Relaxed structures from a DFT study of these cases:
- the etch step (*Si)3SiF + F(g) → (*Si)2SiF2 + *Si• (F• breaking the Si-Si back bond) on Si(111), with one F on each top Si atom
- the etch step F(g) → F (on the site's own Si), with none of the surface's bonds parted (the first reaction of F• near the Si-Si back bond of (*Si)3SiF) on Si(111), with one F on each top Si atom

They can include metastable forms and reference structures, such as a clean host or a free molecule. Learned potentials proposed many of the starting structures, and made any amorphous part.

A slab (F10H9Si54), relaxed in r2SCAN+rVV10 with the first 27 atoms held:
73
Lattice="11.531 0 0 -5.7655 9.9861 0 0 0 25" pbc="T T F"
H 1.922 1.11 6
H 5.765 1.11 6
H 9.609 1.11 6
H 0 4.438 6
H 3.844 4.438 6
H 7.687 4.438 6
H -1.922 7.767 6
H 1.922 7.767 6
H 5.766 7.767 6
Si 1.922 1.11 7.495
Si 5.765 1.11 7.495
Si 9.609 1.11 7.495
Si 0 4.438 7.495
Si 3.844 4.438 7.495
Si 7.687 4.438 7.495
Si -1.922 7.767 7.495
Si 1.922 7.767 7.495
Si 5.766 7.767 7.495
Si 0 0 8.28
Si 3.844 0 8.28
Si 7.687 0 8.28
Si -1.922 3.329 8.28
Si 1.922 3.329 8.28
Si 5.766 3.329 8.28
Si -3.844 6.657 8.28
Si 0 6.657 8.28
Si 3.844 6.657 8.28
Si 3.843 0.012 10.635
Si 11.524 0.006 10.629
Si -1.917 3.321 10.629
Si 1.923 3.331 10.639
Si 5.769 3.328 10.621
Si 0.015 6.65 10.635
Si -3.837 6.658 10.608
Si 3.845 6.657 10.625
Si 1.918 9.984 10.628
Si 0.004 2.221 11.44
Si 3.848 2.238 11.445
Si 7.685 2.218 11.418
Si -1.927 5.548 11.394
Si 5.767 5.549 11.395
Si -3.852 8.871 11.393
Si -0.007 8.874 11.415
Si 3.839 8.875 11.415
Si 1.94 5.542 11.453
Si -1.981 5.534 13.732
Si 5.676 5.488 13.714
Si -3.884 8.829 13.732
Si 0.018 2.234 13.804
Si 3.873 2.225 13.807
Si 7.689 2.209 13.772
Si 1.912 5.564 13.818
Si -0.034 8.862 13.767
Si 3.824 8.882 13.769
Si 1.918 1.058 14.536
Si 5.772 1.088 14.543
Si 9.617 1.115 14.537
Si 7.603 4.442 14.502
Si -0.063 4.472 14.536
Si -1.968 7.743 14.514
Si 5.7 7.696 14.508
Si 1.892 7.787 14.544
Si 3.46 4.245 15.001
F 1.922 0.907 16.126
F 5.792 1.078 16.144
F 9.602 1.101 16.138
F 2.413 3.593 16.054
F -0.185 4.535 16.129
F 7.634 4.47 16.101
F 4.456 4.861 16.1
F -1.965 7.743 16.114
F 5.752 7.714 16.105
F 1.9 7.811 16.146

A slab (F10H9Si54), relaxed in r2SCAN+rVV10 with the first 27 atoms held:
73
Lattice="11.531 0 0 -5.7655 9.9861 0 0 0 25" pbc="T T F"
H 1.922 1.11 6
H 5.765 1.11 6
H 9.609 1.11 6
H 0 4.438 6
H 3.844 4.438 6
H 7.687 4.438 6
H -1.922 7.767 6
H 1.922 7.767 6
H 5.766 7.767 6
Si 1.922 1.11 7.495
Si 5.765 1.11 7.495
Si 9.609 1.11 7.495
Si 0 4.438 7.495
Si 3.844 4.438 7.495
Si 7.687 4.438 7.495
Si -1.922 7.767 7.495
Si 1.922 7.767 7.495
Si 5.766 7.767 7.495
Si 0 0 8.28
Si 3.844 0 8.28
Si 7.687 0 8.28
Si -1.922 3.329 8.28
Si 1.922 3.329 8.28
Si 5.766 3.329 8.28
Si -3.844 6.657 8.28
Si 0 6.657 8.28
Si 3.844 6.657 8.28
Si 3.851 0.1 10.639
Si -1.915 3.321 10.616
Si 2.022 3.271 10.638
Si 5.682 3.272 10.639
Si -3.84 6.655 10.62
Si 0.01 6.656 10.617
Si 3.852 6.651 10.624
Si -5.756 9.982 10.624
Si 1.927 9.983 10.624
Si 0.024 2.238 11.382
Si 7.661 2.236 11.381
Si -1.923 5.549 11.407
Si 1.917 5.517 11.382
Si 5.764 5.519 11.389
Si -3.82 8.892 11.389
Si -0.028 8.891 11.381
Si 3.841 8.878 11.427
Si 3.843 2.219 11.755
Si 0.03 2.213 13.718
Si 7.682 2.215 13.718
Si 1.942 5.525 13.718
Si 5.772 5.529 13.728
Si -3.824 8.88 13.728
Si 0.001 8.883 13.718
Si -1.908 5.539 13.758
Si 3.855 8.87 13.782
Si 9.609 1.136 14.503
Si 0.011 4.432 14.507
Si 7.681 4.432 14.508
Si -1.919 7.776 14.509
Si 1.898 7.754 14.503
Si 5.786 7.755 14.51
Si 1.815 1.045 14.686
Si 5.876 1.046 14.688
Si 3.846 4.563 14.686
Si 3.856 2.212 14.957
F 9.614 1.182 16.1
F 0.036 4.417 16.106
F 7.671 4.415 16.108
F 1.861 7.727 16.1
F 5.829 7.73 16.107
F -1.909 7.794 16.108
F 6.399 0.744 16.179
F 1.305 0.759 16.184
F 3.839 5.148 16.184
F 3.847 2.216 16.585

A slab (F10H9Si54, net moment 1 μB), relaxed in r2SCAN+rVV10 with the first 27 atoms held:
73
Lattice="11.531 0 0 -5.7655 9.9861 0 0 0 25" pbc="T T F"
H 1.922 1.11 6
H 5.765 1.11 6
H 9.609 1.11 6
H 0 4.438 6
H 3.844 4.438 6
H 7.687 4.438 6
H -1.922 7.767 6
H 1.922 7.767 6
H 5.766 7.767 6
Si 1.922 1.11 7.495
Si 5.765 1.11 7.495
Si 9.609 1.11 7.495
Si 0 4.438 7.495
Si 3.844 4.438 7.495
Si 7.687 4.438 7.495
Si -1.922 7.767 7.495
Si 1.922 7.767 7.495
Si 5.766 7.767 7.495
Si 0 0 8.28
Si 3.844 0 8.28
Si 7.687 0 8.28
Si -1.922 3.329 8.28
Si 1.922 3.329 8.28
Si 5.766 3.329 8.28
Si -3.844 6.657 8.28
Si 0 6.657 8.28
Si 3.844 6.657 8.28
Si 7.695 0.003 10.629
Si 11.524 0.003 10.629
Si -1.921 3.334 10.629
Si 1.917 3.332 10.624
Si 5.771 3.333 10.624
Si 0.013 6.65 10.638
Si 3.844 6.659 10.64
Si 7.675 6.65 10.638
Si -1.922 9.974 10.604
Si -0.001 2.222 11.416
Si 3.844 2.214 11.36
Si 7.69 2.223 11.416
Si -1.921 5.554 11.417
Si -3.842 8.882 11.392
Si 0 8.882 11.392
Si 3.844 8.876 11.438
Si 1.939 5.538 11.452
Si 5.751 5.538 11.453
Si 3.845 2.218 13.673
Si -3.824 8.932 13.732
Si -0.018 8.933 13.732
Si -0.012 2.235 13.772
Si 7.701 2.237 13.772
Si 1.904 5.549 13.821
Si -1.92 5.584 13.771
Si 5.787 5.553 13.822
Si 3.843 8.865 13.803
Si 9.609 1.107 14.537
Si 1.938 1.17 14.508
Si 5.751 1.172 14.508
Si -0.024 4.448 14.55
Si -1.92 7.814 14.513
Si 1.871 7.807 14.531
Si 5.818 7.81 14.532
Si 7.715 4.45 14.55
Si 3.846 4.964 15.021
F 3.849 3.675 15.975
F 1.969 1.149 16.106
F 5.721 1.149 16.106
F 9.61 1.126 16.139
F 3.844 6.111 16.144
F -1.92 7.818 16.114
F 1.751 7.882 16.124
F 5.938 7.886 16.126
F -0.039 4.431 16.152
F 7.732 4.433 16.152
